Relaxed structures: Pm-3m LaB6(111) on P3121 Se(10-10)

3 cells of LaB6(111) on 4 of Se(10-10), with [2-1-1] along [2-42-3]; the film is strained by −1.0% and −2.0% in the plane and +0.8% along its normal. The learned potential PET-MAD placed the film on the substrate, for up to three pairs of terminations. DFT then relaxed up to 6 Å on each side of the interface, with the rest of the substrate held and the rest of the film rigid, and the same atoms of each slab alone.

The interface (90 B, 15 La and 72 Se atoms), relaxed in r2SCAN+rVV10:
177
Lattice="8.6239 5.0312 0 -8.6239 5.0312 0 0 0 48" pbc="T T F"
Se -6.022 4.926 7.305
Se -1.71 4.926 7.305
Se 2.602 4.926 7.305
Se 6.913 4.926 7.305
Se 1.185 1.598 8.084
Se -3.128 6.629 8.084
Se 1.185 6.629 8.084
Se 5.496 6.629 8.084
Se -1.692 3.26 9
Se 2.619 3.26 9
Se -1.692 8.291 9
Se 2.619 8.291 9
Se -8.168 5.018 11.184
Se -3.856 5.018 11.184
Se 0.455 5.018 11.184
Se 4.768 5.018 11.184
Se -0.982 1.677 12.029
Se -5.294 6.708 12.029
Se -0.982 6.708 12.029
Se 3.33 6.708 12.029
Se -3.821 3.354 12.88
Se 0.491 3.354 12.88
Se 4.803 3.354 12.88
Se 0.491 8.385 12.88
Se -5.977 5.031 14.913
Se -1.665 5.031 14.913
Se 2.647 5.031 14.913
Se 6.959 5.031 14.913
Se 1.174 1.677 15.764
Se -3.138 6.708 15.764
Se 1.174 6.708 15.764
Se 5.486 6.708 15.764
Se -1.665 3.354 16.614
Se 2.647 3.354 16.614
Se -1.665 8.385 16.614
Se 2.647 8.385 16.614
Se -8.133 5.031 18.647
Se -3.821 5.031 18.647
Se 0.491 5.031 18.647
Se 4.803 5.031 18.647
Se -0.982 1.677 19.498
Se -5.294 6.708 19.498
Se -0.982 6.708 19.498
Se 3.33 6.708 19.498
Se -3.821 3.354 20.349
Se 0.491 3.354 20.349
Se 4.803 3.354 20.349
Se 0.491 8.385 20.349
Se -5.977 5.031 22.381
Se -1.665 5.031 22.381
Se 2.647 5.031 22.381
Se 6.959 5.031 22.381
Se 1.117 6.708 23.134
Se 1.142 1.686 23.166
Se 5.469 6.7 23.221
Se -3.106 6.709 23.277
Se -1.694 3.349 24.091
Se 2.489 3.39 24.11
Se -1.669 8.415 24.098
Se 2.471 8.41 24.107
Se -0.569 1.01 25.84
Se -0.24 5.836 26.371
Se 2.054 6.352 26.634
Se 4.558 5.314 26.691
Se -4.54 5.29 26.763
Se 6.84 5.005 27.474
Se -6.409 6.115 28.054
Se 3.708 3.724 28.234
Se 0.891 9.127 28.238
Se -3.881 3.743 28.423
Se -0.834 6.74 28.445
Se -0.261 3.094 28.523
La 2.654 6.188 29.699
B -5.132 4.04 30.053
B 4.648 4.004 30.096
B 0.632 4.084 30.096
B -6.001 5.532 30.072
B -0.267 5.516 30.116
B 1.761 9.008 30.107
B -1.097 4.007 30.183
B 6.304 4.027 30.349
B 5.521 5.426 30.32
La -3.18 6.177 30.374
La -0.354 1.009 30.606
B 2.611 1.823 31.101
B -2.266 3.322 31.145
B 3.495 3.329 31.129
B 1.756 3.362 31.1
B 5.456 6.862 31.101
B -4.051 3.342 31.162
B -0.235 6.8 31.196
B -1.11 8.319 31.156
B 0.653 8.315 31.179
B 1.733 2.311 32.538
B -2.304 2.307 32.578
B 3.48 2.312 32.558
B -3.148 3.831 32.569
B 2.605 3.827 32.565
B -1.131 7.327 32.599
B 0.615 7.321 32.618
B 4.586 7.338 32.566
B -0.25 8.827 32.61
La -6.024 4.459 33.01
La -0.248 4.499 32.967
La 5.445 4.483 33.084
B -1.151 1.627 33.57
B 0.597 1.636 33.557
B 2.607 5.148 33.578
B 8.354 5.144 33.579
B -3.152 5.153 33.572
B 1.739 6.649 33.601
B -4.02 6.662 33.572
B -2.277 6.657 33.582
B 3.465 6.66 33.579
B 0.608 0.625 35.004
B -0.272 2.139 35.004
B -4.023 5.646 35.009
B -2.276 5.644 35.01
B 1.737 5.641 35.023
B 3.479 5.645 35.016
B 7.479 5.651 35.01
B -3.152 7.163 35.014
B 2.607 7.158 35.025
La -3.146 2.793 35.52
La 2.603 2.793 35.52
La -0.271 7.824 35.52
B -0.273 3.477 35.994
B 5.477 3.477 35.994
B -6.875 4.966 35.995
B -5.166 4.967 35.996
B -1.125 4.966 35.995
B 0.583 4.967 35.996
B 4.624 4.966 35.995
B 6.332 4.967 35.996
B 2.602 8.509 35.994
B -5.155 3.965 37.451
B -1.14 3.966 37.451
B 0.595 3.965 37.451
B 4.609 3.966 37.451
B 6.344 3.965 37.451
B -6.022 5.475 37.452
B -0.273 5.475 37.452
B 5.477 5.475 37.452
B 1.735 8.997 37.451
La -0.269 1.117 37.91
La -3.143 6.148 37.91
La 2.606 6.148 37.91
B 2.603 1.789 38.437
B -4.006 3.286 38.442
B -2.287 3.286 38.441
B 1.743 3.287 38.442
B 3.462 3.286 38.441
B -0.272 6.82 38.437
B 5.478 6.82 38.437
B -1.132 8.318 38.442
B 0.588 8.317 38.441
B -2.294 2.29 39.92
B 1.755 2.29 39.922
B 3.455 2.29 39.92
B -3.146 3.771 39.923
B 2.603 3.771 39.923
B -1.12 7.321 39.922
B 0.581 7.321 39.92
B 4.629 7.321 39.922
B -0.271 8.802 39.923
La -6.023 4.463 40.269
La -0.274 4.463 40.269
La 5.476 4.463 40.269
B -0.272 0.171 40.691
B -1.07 1.564 40.69
B 0.532 1.56 40.691
B -3.147 5.202 40.691
B 2.602 5.202 40.691
B -3.945 6.595 40.69
B -2.343 6.591 40.691
B 1.805 6.595 40.69
B 3.406 6.591 40.691

The strained slab of Pm-3m LaB6(111) alone (90 B and 15 La atoms), relaxed in r2SCAN+rVV10:
105
Lattice="8.6239 5.0312 0 -8.6239 5.0312 0 0 0 24" pbc="T T F"
B -6.881 4.034 6.766
B -5.272 4.034 6.766
B -1.132 4.034 6.766
B 0.478 4.034 6.766
B 4.618 4.034 6.766
B 6.227 4.034 6.766
B -6.077 5.428 6.774
B -0.327 5.428 6.774
B 5.422 5.428 6.774
La -0.328 1.14 7.231
La -3.202 6.171 7.231
La 2.547 6.171 7.231
B 2.547 1.812 7.589
B -4.065 3.314 7.586
B -2.338 3.314 7.587
B 1.684 3.314 7.586
B 3.411 3.314 7.587
B -0.327 6.843 7.589
B 5.422 6.843 7.589
B -1.191 8.346 7.586
B 0.537 8.346 7.587
B -2.331 2.309 9.051
B 1.676 2.309 9.051
B 3.419 2.309 9.051
B -3.202 3.822 9.053
B 2.548 3.822 9.053
B -1.198 7.34 9.051
B 0.544 7.34 9.051
B 4.551 7.34 9.051
B -0.327 8.853 9.053
La -6.076 4.48 9.589
La -0.327 4.48 9.589
La 5.422 4.48 9.589
B -1.202 1.638 10.061
B 0.547 1.638 10.061
B -3.202 5.148 10.059
B 2.547 5.148 10.059
B 8.297 5.148 10.059
B -4.076 6.669 10.061
B -2.328 6.669 10.061
B 1.673 6.669 10.061
B 3.422 6.669 10.061
B 0.546 0.623 11.499
B -0.327 2.139 11.502
B -4.075 5.654 11.499
B -2.329 5.654 11.499
B 1.675 5.654 11.499
B 3.421 5.654 11.499
B 7.424 5.654 11.499
B -3.202 7.171 11.502
B 2.547 7.171 11.502
La -3.201 2.801 12.015
La 2.548 2.801 12.015
La -0.327 7.832 12.015
B -0.328 3.485 12.489
B 5.421 3.485 12.489
B -6.93 4.974 12.491
B -5.222 4.975 12.491
B -1.181 4.974 12.491
B 0.527 4.975 12.491
B 4.568 4.974 12.491
B 6.277 4.975 12.491
B 2.546 8.516 12.489
B -5.21 3.973 13.946
B -1.196 3.973 13.946
B 0.539 3.973 13.946
B 4.554 3.973 13.946
B 6.288 3.973 13.946
B -6.077 5.483 13.947
B -0.328 5.483 13.947
B 5.421 5.483 13.947
B 1.679 9.004 13.946
La -0.324 1.124 14.405
La -3.199 6.155 14.405
La 2.55 6.155 14.405
B 2.547 1.796 14.932
B -4.062 3.294 14.937
B -2.342 3.294 14.936
B 1.688 3.294 14.937
B 3.407 3.294 14.936
B -0.327 6.827 14.932
B 5.422 6.827 14.932
B -1.187 8.325 14.937
B 0.532 8.325 14.936
B -2.35 2.298 16.415
B 1.699 2.297 16.417
B 3.4 2.298 16.415
B -3.202 3.779 16.418
B 2.548 3.779 16.418
B -1.175 7.329 16.417
B 0.525 7.329 16.415
B 4.574 7.329 16.417
B -0.327 8.81 16.418
La -6.079 4.47 16.764
La -0.329 4.47 16.764
La 5.42 4.47 16.764
B -1.126 1.572 17.185
B 0.476 1.567 17.186
B -3.203 5.21 17.186
B 2.547 5.21 17.186
B 8.296 5.21 17.186
B -4 6.603 17.185
B -2.399 6.598 17.186
B 1.749 6.603 17.185
B 3.35 6.598 17.186
